Relaxed structures from a DFT study of B on Si's site at the coherent twin boundary on (111) in SiC (F-43m)

They can include metastable forms and reference structures, such as a clean host or a free molecule. Learned potentials proposed many of the starting structures, and made any amorphous part.

A guest at one site (BC168Si167, charge -1), relaxed in r2SCAN:
336
Lattice="9.2414 -5.3355 0 0 10.671 0 0 0 35.2273" pbc="T T T"
Si 4.621 -2.668 -0.001
Si 7.701 -2.668 -0.001
Si 0 0 -0.001
Si 3.081 -0.001 -0.002
Si 6.161 0 -0.002
Si 1.541 2.667 -0.002
Si 4.621 2.667 -0.002
Si 7.702 2.667 -0.001
Si 0 5.335 -0.001
Si 3.081 5.335 -0.001
Si 6.161 5.335 -0.001
Si 1.541 8.003 -0.001
C 4.621 -2.669 1.883
C 7.701 -2.668 1.883
C 0 -0.001 1.882
C 3.081 -0.001 1.882
C 6.161 -0.001 1.882
C 1.541 2.667 1.882
C 4.621 2.667 1.882
C 7.702 2.667 1.883
C 0 5.335 1.883
C 3.081 5.335 1.882
C 6.161 5.335 1.883
C 1.541 8.003 1.883
Si 6.161 -3.558 2.518
Si 1.541 -0.89 2.517
Si 4.621 -0.89 2.517
Si 7.701 -0.89 2.517
Si 0 1.778 2.517
Si 3.081 1.778 2.516
Si 6.161 1.778 2.517
Si 1.541 4.446 2.517
Si 4.621 4.446 2.517
Si 7.702 4.446 2.517
Si 0 7.113 2.518
Si 3.081 7.113 2.517
C 6.162 -3.558 4.401
C 1.541 -0.89 4.399
C 4.621 -0.89 4.399
C 7.702 -0.89 4.399
C 0.001 1.778 4.399
C 3.081 1.778 4.398
C 6.161 1.778 4.399
C 1.541 4.445 4.399
C 4.621 4.446 4.399
C 7.702 4.446 4.399
C 0.001 7.113 4.401
C 3.081 7.113 4.399
Si 7.703 -4.447 5.036
Si 3.081 -1.779 5.034
Si 6.161 -1.778 5.036
Si 1.541 0.889 5.034
Si 4.621 0.889 5.034
Si 7.701 0.889 5.036
Si 0.001 3.556 5.034
Si 3.081 3.556 5.035
Si 6.161 3.556 5.034
Si 1.541 6.223 5.036
Si 4.621 6.223 5.036
Si 0.001 8.893 5.036
C 7.704 -4.447 6.916
C 3.081 -1.779 6.914
C 6.16 -1.777 6.916
C 1.543 0.89 6.913
C 4.62 0.89 6.913
C 7.7 0.889 6.916
C 0.001 3.556 6.914
C 3.081 3.555 6.913
C 6.161 3.556 6.914
C 1.542 6.222 6.916
C 4.62 6.222 6.916
C 0.002 8.894 6.916
Si 7.702 -2.667 7.555
Si 0.007 0.003 7.562
Si 3.081 0.001 7.558
Si 6.155 0.003 7.562
Si 1.543 2.666 7.559
Si 4.62 2.666 7.559
Si 7.702 2.668 7.555
Si -0.001 5.335 7.555
Si 3.081 5.328 7.562
Si 6.163 5.335 7.555
Si 1.542 8.002 7.555
Si 4.621 8.002 7.555
C 7.7 -2.666 9.439
C 3.081 0 9.439
C 9.239 0 9.439
C 1.542 2.667 9.439
C 4.621 2.667 9.439
C 7.704 2.67 9.439
C 6.165 5.335 9.439
C 1.542 8 9.439
C 4.62 8 9.439
C 0.013 0.006 9.45
C 6.15 0.007 9.45
C 3.081 5.321 9.451
Si 7.708 -4.446 10.071
Si 3.081 -1.775 10.07
Si 6.158 -1.774 10.071
Si 1.563 0.901 10.111
Si 4.6 0.901 10.111
Si 7.696 0.89 10.071
Si 3.081 3.532 10.111
Si 0.004 3.555 10.07
Si 6.159 3.555 10.071
Si 1.543 6.219 10.071
Si 4.62 6.219 10.071
Si 0.005 8.897 10.071
C 0 3.557 11.95
C 6.163 3.557 11.95
C 3.081 8.891 11.95
C 7.716 -4.442 11.951
C 6.151 -1.769 11.951
C 1.637 0.944 11.988
C 4.526 0.944 11.988
C 7.688 0.894 11.951
C 3.081 3.446 11.988
C 1.544 6.21 11.951
C 4.618 6.21 11.951
C 0.012 8.903 11.951
Si 6.162 -3.557 12.572
Si 7.701 -0.889 12.571
Si 1.562 -0.847 12.57
Si 4.601 -0.847 12.57
Si 0.048 1.774 12.57
B 3.081 1.778 12.575
Si 6.115 1.774 12.57
Si 1.568 4.407 12.57
Si 4.595 4.407 12.57
Si 7.703 4.447 12.571
Si 0.001 7.114 12.572
Si 3.081 7.112 12.571
C 3.082 1.778 14.343
C 6.162 -3.557 14.46
C 1.542 -0.888 14.46
C 4.621 -0.888 14.46
C 7.702 -0.889 14.46
C 0.002 1.779 14.459
C 6.161 1.779 14.46
C 1.542 4.445 14.46
C 4.621 4.445 14.46
C 7.702 4.446 14.46
C 0.001 7.114 14.46
C 3.082 7.114 14.46
Si 3.082 0.033 15.043
Si 1.57 2.651 15.044
Si 4.593 2.651 15.044
Si 4.621 -2.663 15.077
Si 7.707 -2.67 15.077
Si 0.004 0.002 15.077
Si 6.159 0.002 15.077
Si 7.697 2.666 15.077
Si 0.005 5.332 15.077
Si 3.081 5.332 15.077
Si 6.158 5.332 15.077
Si 1.542 8.008 15.077
C 4.622 -2.667 16.972
C 7.703 -2.669 16.972
C 0.001 0 16.973
C 3.081 0.008 16.957
C 6.162 0 16.973
C 1.548 2.664 16.957
C 4.615 2.664 16.957
C 7.701 2.667 16.972
C 0.002 5.335 16.972
C 3.081 5.336 16.973
C 6.161 5.335 16.972
C 1.541 8.004 16.972
Si 7.702 -4.447 17.592
Si 3.081 -1.771 17.583
Si 6.163 -1.778 17.592
Si 1.545 0.891 17.585
Si 4.618 0.891 17.585
Si 7.702 0.888 17.592
Si 0.008 3.553 17.584
Si 3.081 3.553 17.585
Si 6.155 3.553 17.584
Si 1.542 6.225 17.592
Si 4.621 6.225 17.592
Si 0 8.893 17.592
C 7.702 -4.446 19.487
C 3.081 -1.776 19.483
C 6.162 -1.779 19.487
C 1.541 0.89 19.484
C 4.621 0.89 19.484
C 7.702 0.889 19.487
C 0.003 3.556 19.483
C 3.081 3.557 19.484
C 6.159 3.556 19.483
C 1.541 6.225 19.487
C 4.621 6.225 19.487
C 0 8.892 19.487
Si 6.162 -3.557 20.109
Si 1.541 -0.888 20.107
Si 4.621 -0.888 20.107
Si 7.704 -0.89 20.107
Si 0.002 1.778 20.107
Si 3.081 1.779 20.107
Si 6.161 1.778 20.107
Si 1.542 4.446 20.107
Si 4.621 4.446 20.107
Si 7.7 4.445 20.107
Si 0.001 7.114 20.109
Si 3.081 7.116 20.107
C 6.161 -3.557 22.004
C 1.541 -0.889 22.003
C 4.621 -0.889 22.003
C 7.703 -0.89 22.002
C 0.001 1.778 22.003
C 3.081 1.779 22.003
C 6.161 1.778 22.003
C 1.541 4.446 22.003
C 4.621 4.446 22.003
C 7.701 4.446 22.002
C 0.001 7.114 22.004
C 3.081 7.115 22.002
Si 4.621 -2.667 22.626
Si 7.702 -2.668 22.626
Si 0 0 22.625
Si 3.081 0 22.626
Si 6.162 0 22.625
Si 1.541 2.668 22.626
Si 4.621 2.668 22.626
Si 7.701 2.668 22.626
Si 0.001 5.335 22.626
Si 3.081 5.336 22.625
Si 6.161 5.335 22.626
Si 1.541 8.004 22.626
C 4.621 -2.668 24.519
C 7.702 -2.668 24.519
C 0 0 24.518
C 3.081 0 24.519
C 6.161 0 24.518
C 1.541 2.668 24.519
C 4.621 2.668 24.519
C 7.701 2.668 24.519
C 0 5.335 24.519
C 3.081 5.336 24.518
C 6.161 5.335 24.519
C 1.541 8.003 24.519
Si 7.701 -4.446 25.149
Si 3.081 -1.778 25.149
Si 6.161 -1.779 25.149
Si 1.541 0.889 25.149
Si 4.621 0.889 25.149
Si 7.702 0.889 25.149
Si 0 3.557 25.149
Si 3.081 3.557 25.149
Si 6.161 3.557 25.149
Si 1.541 6.225 25.149
Si 4.621 6.225 25.149
Si 0 8.893 25.149
C 7.701 -4.446 27.045
C 3.081 -1.779 27.045
C 6.161 -1.779 27.045
C 1.54 0.889 27.045
C 4.621 0.889 27.045
C 7.701 0.889 27.045
C 0 3.557 27.045
C 3.081 3.557 27.045
C 6.161 3.557 27.045
C 1.54 6.225 27.045
C 4.621 6.225 27.045
C 0 8.892 27.045
Si 4.621 -2.668 27.671
Si 7.701 -2.668 27.671
Si 0 0 27.671
Si 3.081 0 27.671
Si 6.161 0 27.671
Si 1.54 2.668 27.671
Si 4.621 2.668 27.671
Si 7.701 2.668 27.671
Si 0 5.335 27.671
Si 3.081 5.335 27.671
Si 6.161 5.335 27.671
Si 1.54 8.003 27.671
C 4.621 -2.668 29.56
C 7.701 -2.668 29.56
C 0 0 29.56
C 3.081 0 29.56
C 6.161 0 29.56
C 1.54 2.668 29.56
C 4.621 2.668 29.56
C 7.701 2.668 29.56
C 0 5.335 29.56
C 3.081 5.335 29.56
C 6.161 5.335 29.56
C 1.54 8.003 29.56
Si 6.161 -3.557 30.189
Si 1.54 -0.89 30.189
Si 4.621 -0.89 30.189
Si 7.701 -0.889 30.189
Si 0 1.778 30.189
Si 3.081 1.778 30.189
Si 6.161 1.778 30.189
Si 1.54 4.446 30.189
Si 4.621 4.446 30.189
Si 7.701 4.446 30.189
Si 0 7.114 30.189
Si 3.081 7.114 30.189
C 6.161 -3.557 32.077
C 1.54 -0.89 32.077
C 4.621 -0.89 32.077
C 7.701 -0.89 32.077
C 0 1.778 32.077
C 3.081 1.778 32.077
C 6.161 1.778 32.077
C 1.54 4.446 32.077
C 4.621 4.446 32.077
C 7.701 4.446 32.077
C 0 7.114 32.077
C 3.081 7.114 32.077
Si 7.701 -4.447 32.708
Si 3.081 -1.779 32.708
Si 6.161 -1.779 32.708
Si 1.54 0.889 32.707
Si 4.621 0.889 32.707
Si 7.701 0.889 32.708
Si 0 3.557 32.708
Si 3.081 3.557 32.707
Si 6.161 3.557 32.708
Si 1.54 6.224 32.708
Si 4.621 6.224 32.708
Si 0 8.892 32.708
C 7.701 -4.447 34.593
C 3.081 -1.779 34.593
C 6.161 -1.779 34.593
C 1.541 0.889 34.593
C 4.621 0.889 34.593
C 7.701 0.889 34.593
C 0 3.557 34.593
C 3.081 3.557 34.593
C 6.161 3.557 34.593
C 1.54 6.224 34.593
C 4.621 6.224 34.593
C 0 8.892 34.593

A guest at one site (BC168Si167, charge -1), relaxed in r2SCAN:
336
Lattice="9.2414 -5.3355 0 0 10.671 0 0 0 35.2273" pbc="T T T"
C 4.621 -2.668 1.881
C 7.702 -2.668 1.881
C 0.001 0 1.881
C 3.081 0 1.881
C 6.162 0 1.881
C 1.541 2.668 1.881
C 4.622 2.668 1.881
C 7.702 2.668 1.881
C 0.001 5.335 1.881
C 3.081 5.335 1.881
C 6.162 5.335 1.881
C 1.541 8.003 1.881
Si 6.162 -3.557 2.514
Si 1.541 -0.889 2.514
Si 4.621 -0.889 2.514
Si 7.702 -0.89 2.514
Si 0.001 1.778 2.514
Si 3.081 1.778 2.514
Si 6.162 1.778 2.514
Si 1.541 4.446 2.514
Si 4.621 4.446 2.514
Si 7.702 4.446 2.514
Si 0.001 7.114 2.514
Si 3.081 7.114 2.514
C 6.162 -3.557 4.398
C 1.541 -0.889 4.398
C 4.621 -0.889 4.398
C 7.702 -0.89 4.398
C 0.001 1.778 4.398
C 3.081 1.778 4.398
C 6.162 1.778 4.398
C 1.541 4.446 4.398
C 4.621 4.446 4.398
C 7.702 4.446 4.398
C 0.001 7.114 4.398
C 3.081 7.114 4.398
Si 7.702 -4.446 5.032
Si 3.081 -1.779 5.032
Si 6.161 -1.779 5.032
Si 1.541 0.889 5.032
Si 4.621 0.889 5.032
Si 7.702 0.889 5.032
Si 0.001 3.557 5.032
Si 3.081 3.557 5.032
Si 6.162 3.557 5.032
Si 1.541 6.225 5.032
Si 4.621 6.225 5.032
Si 0.001 8.892 5.032
C 7.702 -4.446 6.913
C 3.081 -1.778 6.913
C 6.161 -1.779 6.914
C 1.541 0.889 6.913
C 4.621 0.89 6.914
C 7.702 0.889 6.914
C 0.001 3.556 6.913
C 3.082 3.557 6.914
C 6.162 3.557 6.913
C 1.54 6.224 6.914
C 4.621 6.225 6.914
C 0.001 8.892 6.913
Si 4.62 -2.667 7.555
Si 7.702 -2.668 7.555
Si 0.001 0 7.554
Si 3.081 0 7.555
Si 6.162 0 7.553
Si 1.541 2.667 7.555
Si 4.623 2.669 7.555
Si 7.702 2.668 7.555
Si 0.001 5.334 7.555
Si 3.081 5.335 7.553
Si 6.162 5.336 7.555
Si 1.541 8.003 7.555
C 4.618 -2.666 9.443
C 7.701 -2.669 9.441
C 0.001 0 9.44
C 3.081 0.001 9.441
C 6.162 0 9.439
C 1.541 2.667 9.441
C 4.625 2.67 9.443
C 7.703 2.668 9.441
C 0.001 5.331 9.443
C 3.081 5.335 9.439
C 6.162 5.336 9.441
C 1.54 8.003 9.441
Si 7.703 -4.447 10.079
Si 3.075 -1.775 10.082
Si 6.161 -1.779 10.074
Si 1.539 0.888 10.079
Si 4.622 0.89 10.074
Si 7.702 0.888 10.074
Si 0.001 3.55 10.082
Si 3.082 3.557 10.074
Si 6.167 3.56 10.082
Si 1.54 6.224 10.074
Si 4.621 6.226 10.074
Si 0.001 8.894 10.079
C 7.702 -4.447 11.953
C 3.07 -1.772 11.964
C 6.159 -1.778 11.953
C 1.54 0.889 11.953
C 4.623 0.891 11.953
C 7.703 0.887 11.953
C 0.001 3.544 11.964
C 3.084 3.557 11.953
C 6.173 3.563 11.964
C 1.54 6.222 11.953
C 4.62 6.227 11.953
C 0.001 8.893 11.953
Si 6.164 -3.559 12.586
Si 1.519 -0.877 12.626
Si 4.616 -0.889 12.587
Si 7.704 -0.895 12.587
Si 0.001 1.754 12.626
Si 3.078 1.777 12.586
Si 6.165 1.783 12.587
Si 1.539 4.441 12.587
Si 4.627 4.447 12.587
Si 7.723 4.458 12.626
Si 0.001 7.117 12.586
Si 3.077 7.118 12.587
C 6.16 -3.557 14.465
C 4.607 -0.885 14.466
C 7.705 -0.904 14.466
C 1.445 -0.834 14.503
C 0 1.668 14.503
C 3.082 1.779 14.465
C 6.173 1.788 14.466
C 1.538 4.431 14.466
C 4.636 4.451 14.466
C 7.797 4.501 14.503
C 0.001 7.113 14.465
C 3.07 7.124 14.466
Si 4.62 -2.667 15.086
Si 7.729 -2.707 15.085
B 0 0 15.089
Si 3.034 -0.004 15.085
Si 6.161 0 15.087
Si 1.514 2.628 15.085
Si 4.622 2.668 15.086
Si 7.722 2.711 15.085
Si 0 5.334 15.086
Si 3.081 5.335 15.087
Si 6.209 5.331 15.085
Si 1.52 8.046 15.085
C 0 0 16.858
C 4.621 -2.668 16.976
C 7.702 -2.669 16.975
C 3.08 0 16.975
C 6.161 0 16.976
C 1.54 2.666 16.975
C 4.621 2.668 16.976
C 7.703 2.669 16.975
C 0 5.335 16.976
C 3.081 5.335 16.976
C 6.163 5.336 16.975
C 1.54 8.004 16.975
Si 7.73 -4.463 17.558
Si 3.078 -1.777 17.592
Si 6.165 -1.782 17.592
Si 1.512 0.873 17.558
Si 4.616 0.887 17.592
Si 7.702 0.894 17.592
Si 0 3.553 17.592
Si 3.077 3.553 17.592
Si 6.165 3.559 17.592
Si 1.54 6.23 17.592
Si 4.626 6.223 17.592
Si 0 8.925 17.558
C 7.708 -4.45 19.472
C 3.081 -1.779 19.488
C 6.162 -1.779 19.487
C 1.534 0.885 19.472
C 4.62 0.888 19.487
C 7.701 0.89 19.487
C 0 3.557 19.488
C 3.08 3.556 19.487
C 6.161 3.557 19.488
C 1.541 6.226 19.487
C 4.622 6.224 19.487
C 0 8.9 19.472
Si 6.168 -3.561 20.098
Si 1.537 -0.887 20.1
Si 4.621 -0.891 20.107
Si 7.702 -0.889 20.107
Si 0 1.774 20.1
Si 3.074 1.774 20.098
Si 6.16 1.779 20.107
Si 1.54 4.447 20.107
Si 4.621 4.445 20.107
Si 7.705 4.448 20.1
Si 0 7.122 20.098
Si 3.082 7.114 20.107
C 6.164 -3.559 21.998
C 1.54 -0.889 22
C 4.622 -0.89 22.002
C 7.702 -0.889 22.002
C 0 1.778 22
C 3.079 1.777 21.998
C 6.161 1.778 22.002
C 1.541 4.447 22.002
C 4.621 4.446 22.002
C 7.702 4.446 22
C 0 7.116 21.998
C 3.081 7.114 22.002
Si 4.623 -2.669 22.621
Si 7.703 -2.669 22.622
Si 0 0 22.622
Si 3.08 -0.001 22.622
Si 6.161 0 22.624
Si 1.54 2.667 22.622
Si 4.619 2.666 22.621
Si 7.702 2.669 22.622
Si 0 5.337 22.621
Si 3.081 5.335 22.624
Si 6.162 5.335 22.622
Si 1.541 8.004 22.622
C 4.622 -2.669 24.516
C 7.702 -2.668 24.517
C 0.001 0 24.517
C 3.081 0 24.517
C 6.161 0 24.518
C 1.541 2.667 24.517
C 4.62 2.667 24.516
C 7.702 2.668 24.517
C 0.001 5.336 24.516
C 3.081 5.335 24.518
C 6.162 5.335 24.517
C 1.541 8.003 24.517
Si 7.702 -4.447 25.145
Si 3.081 -1.779 25.144
Si 6.162 -1.779 25.145
Si 1.541 0.889 25.145
Si 4.621 0.889 25.145
Si 7.702 0.889 25.145
Si 0.001 3.557 25.144
Si 3.081 3.557 25.145
Si 6.161 3.557 25.144
Si 1.541 6.225 25.145
Si 4.622 6.224 25.145
Si 0.001 8.892 25.145
C 7.702 -4.447 27.043
C 3.081 -1.779 27.043
C 6.162 -1.779 27.043
C 1.541 0.889 27.043
C 4.621 0.889 27.043
C 7.702 0.889 27.043
C 0.001 3.557 27.043
C 3.081 3.557 27.043
C 6.161 3.557 27.043
C 1.541 6.225 27.043
C 4.621 6.224 27.043
C 0.001 8.892 27.043
Si 4.621 -2.668 27.667
Si 7.702 -2.668 27.667
Si 0.001 0 27.667
Si 3.081 0 27.667
Si 6.162 0 27.667
Si 1.541 2.667 27.667
Si 4.621 2.667 27.667
Si 7.702 2.668 27.667
Si 0.001 5.335 27.667
Si 3.081 5.335 27.667
Si 6.162 5.335 27.667
Si 1.541 8.003 27.667
C 4.621 -2.668 29.558
C 7.702 -2.668 29.558
C 0.001 0 29.558
C 3.081 0 29.558
C 6.162 0 29.558
C 1.541 2.667 29.558
C 4.621 2.667 29.558
C 7.702 2.667 29.558
C 0.001 5.335 29.558
C 3.081 5.335 29.558
C 6.162 5.335 29.558
C 1.541 8.003 29.558
Si 6.162 -3.557 30.185
Si 1.541 -0.89 30.185
Si 4.621 -0.89 30.185
Si 7.702 -0.89 30.185
Si 0.001 1.778 30.185
Si 3.081 1.778 30.185
Si 6.162 1.778 30.185
Si 1.541 4.446 30.185
Si 4.621 4.446 30.185
Si 7.702 4.446 30.185
Si 0.001 7.114 30.185
Si 3.081 7.114 30.185
C 6.162 -3.557 32.075
C 1.541 -0.89 32.075
C 4.621 -0.89 32.075
C 7.702 -0.89 32.075
C 0.001 1.778 32.075
C 3.081 1.778 32.075
C 6.162 1.778 32.075
C 1.541 4.446 32.075
C 4.621 4.446 32.075
C 7.702 4.446 32.075
C 0.001 7.114 32.075
C 3.081 7.114 32.075
Si 7.702 -4.447 32.704
Si 3.081 -1.779 32.704
Si 6.162 -1.779 32.704
Si 1.541 0.889 32.704
Si 4.621 0.889 32.704
Si 7.702 0.889 32.704
Si 0.001 3.557 32.704
Si 3.081 3.557 32.704
Si 6.162 3.557 32.704
Si 1.541 6.224 32.704
Si 4.621 6.225 32.704
Si 0.001 8.892 32.704
C 7.702 -4.446 34.592
C 3.081 -1.779 34.592
C 6.162 -1.779 34.592
C 1.541 0.889 34.592
C 4.621 0.889 34.592
C 7.702 0.889 34.592
C 0.001 3.557 34.592
C 3.081 3.557 34.592
C 6.162 3.557 34.592
C 1.541 6.225 34.592
C 4.621 6.225 34.592
C 0.001 8.892 34.592
Si 4.621 -2.668 35.223
Si 7.702 -2.668 35.223
Si 0.001 0 35.223
Si 3.081 0 35.223
Si 6.162 0 35.223
Si 1.541 2.668 35.223
Si 4.622 2.668 35.223
Si 7.702 2.668 35.223
Si 0.001 5.335 35.223
Si 3.081 5.335 35.223
Si 6.162 5.335 35.223
Si 1.541 8.003 35.223

A guest at one site (BC168Si167, charge -1), relaxed in r2SCAN:
336
Lattice="9.2414 -5.3355 0 0 10.671 0 0 0 35.2273" pbc="T T T"
C 0 0 1.759
C 4.621 -2.667 1.877
C 7.702 -2.668 1.876
C 3.079 0 1.876
C 6.161 0 1.877
C 1.54 2.667 1.876
C 4.621 2.668 1.877
C 7.702 2.67 1.876
C 0 5.336 1.877
C 3.081 5.336 1.877
C 6.163 5.336 1.876
C 1.54 8.005 1.876
Si 6.164 -3.558 2.493
Si 1.512 -0.872 2.46
Si 4.616 -0.887 2.493
Si 7.702 -0.894 2.493
Si 0 1.746 2.459
Si 3.077 1.777 2.493
Si 6.165 1.782 2.493
Si 1.54 4.441 2.493
Si 4.626 4.449 2.493
Si 7.73 4.463 2.459
Si 0 7.118 2.493
Si 3.077 7.118 2.493
C 6.161 -3.556 4.389
C 1.534 -0.885 4.373
C 4.62 -0.888 4.388
C 7.701 -0.89 4.388
C 0 1.771 4.373
C 3.081 1.779 4.389
C 6.162 1.779 4.388
C 1.541 4.446 4.388
C 4.622 4.448 4.388
C 7.708 4.45 4.373
C 0 7.114 4.389
C 3.08 7.115 4.388
Si 7.705 -4.448 5.001
Si 3.074 -1.774 4.999
Si 6.16 -1.778 5.008
Si 1.537 0.888 5.001
Si 4.621 0.891 5.008
Si 7.702 0.889 5.008
Si 0 3.55 4.999
Si 3.082 3.557 5.008
Si 6.168 3.561 4.999
Si 1.54 6.225 5.008
Si 4.621 6.226 5.008
Si 0 8.897 5.001
C 7.702 -4.446 6.9
C 3.078 -1.777 6.898
C 6.16 -1.778 6.903
C 1.54 0.889 6.9
C 4.621 0.89 6.903
C 7.701 0.889 6.903
C 0 3.555 6.898
C 3.081 3.558 6.903
C 6.163 3.559 6.898
C 1.54 6.225 6.903
C 4.62 6.226 6.903
C 0 8.893 6.9
Si 4.619 -2.666 7.527
Si 7.701 -2.668 7.527
Si 0 0 7.527
Si 3.079 0.001 7.527
Si 6.161 0 7.529
Si 1.54 2.667 7.527
Si 4.622 2.669 7.527
Si 7.702 2.669 7.527
Si 0 5.334 7.527
Si 3.081 5.336 7.529
Si 6.162 5.336 7.527
Si 1.539 8.004 7.527
C 4.62 -2.667 9.427
C 7.701 -2.667 9.427
C 0 0 9.427
C 3.08 0.001 9.427
C 6.161 0 9.428
C 1.54 2.668 9.427
C 4.621 2.669 9.427
C 7.701 2.668 9.427
C 0 5.335 9.427
C 3.08 5.336 9.428
C 6.161 5.336 9.427
C 1.54 8.004 9.427
Si 7.701 -4.446 10.049
Si 3.08 -1.778 10.049
Si 6.161 -1.778 10.049
Si 1.54 0.89 10.049
Si 4.621 0.89 10.049
Si 7.701 0.89 10.049
Si 0 3.557 10.049
Si 3.08 3.557 10.049
Si 6.161 3.558 10.049
Si 1.54 6.225 10.049
Si 4.621 6.225 10.049
Si 0 8.893 10.049
C 7.701 -4.446 11.942
C 3.08 -1.778 11.942
C 6.161 -1.778 11.942
C 1.54 0.89 11.942
C 4.62 0.89 11.942
C 7.701 0.89 11.942
C 0 3.557 11.942
C 3.08 3.557 11.942
C 6.161 3.558 11.942
C 1.54 6.225 11.942
C 4.62 6.225 11.942
C 0 8.893 11.942
Si 6.161 -3.557 12.568
Si 1.54 -0.889 12.568
Si 4.62 -0.889 12.568
Si 7.701 -0.889 12.568
Si 0 1.779 12.568
Si 3.08 1.779 12.568
Si 6.161 1.779 12.568
Si 1.54 4.447 12.568
Si 4.62 4.447 12.568
Si 7.701 4.447 12.568
Si 0 7.115 12.568
Si 3.08 7.115 12.568
C 6.161 -3.557 14.459
C 1.54 -0.889 14.459
C 4.62 -0.889 14.459
C 7.701 -0.889 14.459
C 0 1.779 14.459
C 3.08 1.779 14.459
C 6.161 1.779 14.459
C 1.54 4.447 14.459
C 4.62 4.447 14.459
C 7.701 4.447 14.459
C 0 7.114 14.459
C 3.08 7.114 14.459
Si 4.62 -2.667 15.086
Si 7.701 -2.667 15.086
Si 0 0 15.087
Si 3.08 0 15.086
Si 6.16 0 15.086
Si 1.54 2.668 15.086
Si 4.62 2.668 15.086
Si 7.701 2.668 15.086
Si 0 5.336 15.086
Si 3.08 5.336 15.086
Si 6.16 5.336 15.086
Si 1.54 8.004 15.086
C 4.62 -2.667 16.976
C 7.701 -2.667 16.976
C -0.001 0 16.976
C 3.08 0 16.976
C 6.16 0 16.976
C 1.54 2.668 16.976
C 4.62 2.668 16.976
C 7.701 2.668 16.976
C -0.001 5.336 16.976
C 3.08 5.336 16.976
C 6.16 5.336 16.976
C 1.54 8.004 16.976
Si 7.701 -4.446 17.605
Si 3.08 -1.778 17.605
Si 6.16 -1.778 17.605
Si 1.54 0.89 17.605
Si 4.62 0.89 17.605
Si 7.701 0.89 17.605
Si -0.001 3.557 17.605
Si 3.08 3.557 17.605
Si 6.16 3.557 17.605
Si 1.54 6.225 17.605
Si 4.62 6.225 17.605
Si -0.001 8.893 17.605
C 7.701 -4.446 19.493
C 3.08 -1.778 19.493
C 6.16 -1.778 19.493
C 1.54 0.89 19.493
C 4.62 0.89 19.493
C 7.701 0.89 19.493
C -0.001 3.557 19.493
C 3.08 3.557 19.493
C 6.16 3.557 19.493
C 1.54 6.225 19.493
C 4.62 6.225 19.493
C -0.001 8.893 19.493
Si 6.16 -3.557 20.124
Si 1.54 -0.889 20.124
Si 4.62 -0.889 20.124
Si 7.701 -0.889 20.124
Si -0.001 1.779 20.124
Si 3.08 1.779 20.124
Si 6.16 1.779 20.124
Si 1.54 4.447 20.124
Si 4.62 4.447 20.124
Si 7.701 4.447 20.124
Si -0.001 7.114 20.124
Si 3.08 7.114 20.124
C 6.16 -3.557 22.01
C 1.54 -0.889 22.01
C 4.62 -0.889 22.01
C 7.701 -0.889 22.01
C -0.001 1.779 22.01
C 3.08 1.779 22.01
C 6.16 1.779 22.01
C 1.54 4.447 22.01
C 4.62 4.447 22.01
C 7.701 4.447 22.01
C -0.001 7.114 22.01
C 3.08 7.114 22.01
Si 4.62 -2.667 22.642
Si 7.701 -2.667 22.642
Si -0.001 0 22.642
Si 3.08 0 22.642
Si 6.16 0 22.642
Si 1.54 2.668 22.642
Si 4.62 2.668 22.642
Si 7.701 2.668 22.642
Si -0.001 5.336 22.642
Si 3.08 5.336 22.642
Si 6.16 5.336 22.642
Si 1.54 8.004 22.642
C 4.62 -2.667 24.525
C 7.701 -2.667 24.526
C 0 0 24.525
C 3.08 0 24.526
C 6.161 0 24.525
C 1.54 2.668 24.526
C 4.62 2.668 24.525
C 7.701 2.668 24.526
C 0 5.336 24.525
C 3.08 5.336 24.525
C 6.161 5.336 24.526
C 1.54 8.004 24.526
Si 7.701 -4.446 25.165
Si 3.08 -1.778 25.165
Si 6.161 -1.778 25.164
Si 1.54 0.89 25.165
Si 4.62 0.89 25.164
Si 7.701 0.89 25.164
Si 0 3.558 25.165
Si 3.08 3.557 25.164
Si 6.16 3.557 25.165
Si 1.54 6.225 25.164
Si 4.62 6.225 25.164
Si 0 8.893 25.165
C 7.701 -4.446 27.052
C 3.081 -1.779 27.053
C 6.161 -1.778 27.052
C 1.54 0.89 27.052
C 4.62 0.889 27.052
C 7.701 0.89 27.052
C 0 3.558 27.053
C 3.08 3.557 27.052
C 6.16 3.557 27.053
C 1.54 6.225 27.052
C 4.621 6.225 27.052
C 0 8.893 27.052
Si 4.622 -2.668 27.688
Si 7.701 -2.668 27.688
Si 0 0 27.687
Si 3.08 0 27.688
Si 6.161 0 27.686
Si 1.54 2.668 27.688
Si 4.619 2.667 27.688
Si 7.701 2.668 27.688
Si 0 5.338 27.688
Si 3.08 5.336 27.686
Si 6.161 5.336 27.688
Si 1.54 8.004 27.688
C 4.624 -2.67 29.569
C 7.702 -2.667 29.567
C 0 0 29.566
C 3.08 -0.001 29.567
C 6.161 0 29.565
C 1.539 2.668 29.567
C 4.617 2.666 29.569
C 7.7 2.669 29.567
C 0 5.34 29.569
C 3.08 5.336 29.565
C 6.161 5.335 29.567
C 1.541 8.004 29.567
Si 6.167 -3.56 30.211
Si 1.539 -0.888 30.207
Si 4.621 -0.89 30.202
Si 7.702 -0.888 30.202
Si 0 1.777 30.207
Si 3.075 1.776 30.211
Si 6.16 1.779 30.202
Si 1.54 4.447 30.202
Si 4.62 4.446 30.202
Si 7.702 4.447 30.207
Si 0 7.121 30.211
Si 3.081 7.114 30.202
C 6.172 -3.563 32.093
C 1.54 -0.889 32.082
C 4.622 -0.891 32.081
C 7.702 -0.886 32.081
C 0 1.778 32.082
C 3.069 1.772 32.093
C 6.158 1.778 32.081
C 1.539 4.449 32.081
C 4.619 4.445 32.081
C 7.702 4.447 32.081
C 0 7.128 32.093
C 3.083 7.114 32.081
Si 3.078 -1.776 32.714
Si 6.165 -1.783 32.715
Si 4.615 0.889 32.715
Si 7.703 0.895 32.715
Si 0 3.554 32.714
Si 3.077 3.553 32.715
Si 6.164 3.559 32.714
Si 1.538 6.23 32.715
Si 4.626 6.224 32.715
Si 7.723 -4.458 32.754
Si 1.519 0.877 32.754
Si 0 8.917 32.754
C 7.797 -4.501 34.632
C 3.082 -1.779 34.594
C 6.172 -1.788 34.595
C 1.445 0.835 34.632
C 4.607 0.885 34.595
C 7.705 0.904 34.595
C 3.069 3.547 34.595
C 0 3.559 34.594
C 6.16 3.557 34.593
C 1.537 6.24 34.595
C 4.635 6.221 34.595
C 0 9.003 34.632
Si 4.622 -2.668 35.215
Si 7.722 -2.71 35.214
B 0 0 35.217
Si 3.033 0.004 35.214
Si 6.161 0 35.216
Si 1.52 2.625 35.214
Si 4.62 2.668 35.215
Si 7.728 2.707 35.214
Si 0 5.337 35.215
Si 3.081 5.336 35.216
Si 6.209 5.34 35.214
Si 1.513 8.043 35.214
